Relaxed structures: MgAl2S4 on PtO2

In the stack, the two sheets are strained by up to about 3% to share a cell.

The stack (Al6Mg3O8Pt4S12), relaxed in r2SCAN+rVV10:
33
Lattice="6.3026 0 0 -3.1513 5.4582 0 0 0 27.9665" pbc="T T F"
O 0 1.82 7.019
O 3.15 1.82 7.021
O -1.576 4.55 7.019
O 1.577 4.55 7.019
Pt 3.151 0.001 7.948
Pt 1.576 2.73 7.948
Pt 4.726 2.73 7.948
Pt 0 0.001 7.95
O 1.577 0.912 8.877
O 4.728 0.909 8.878
O -0.003 3.638 8.867
O 3.151 3.641 8.878
S 0.308 0.17 11.953
S 3.461 1.989 11.951
S 0.313 3.811 11.969
Al 4.513 0.173 12.931
Al 1.362 1.989 12.93
Al -1.792 3.81 12.929
S 4.512 0.17 15.083
S 1.361 1.988 15.082
S -1.792 3.808 15.081
Mg 0.314 0.166 16.478
Mg 3.466 1.985 16.478
Mg 0.314 3.805 16.478
S 2.412 0.17 17.86
S -0.739 1.989 17.86
S 2.412 3.809 17.86
Al 2.408 0.17 20.009
Al -0.743 1.99 20.009
Al 2.408 3.809 20.009
S 0.307 0.17 20.98
S 3.458 1.989 20.98
S 0.307 3.808 20.981
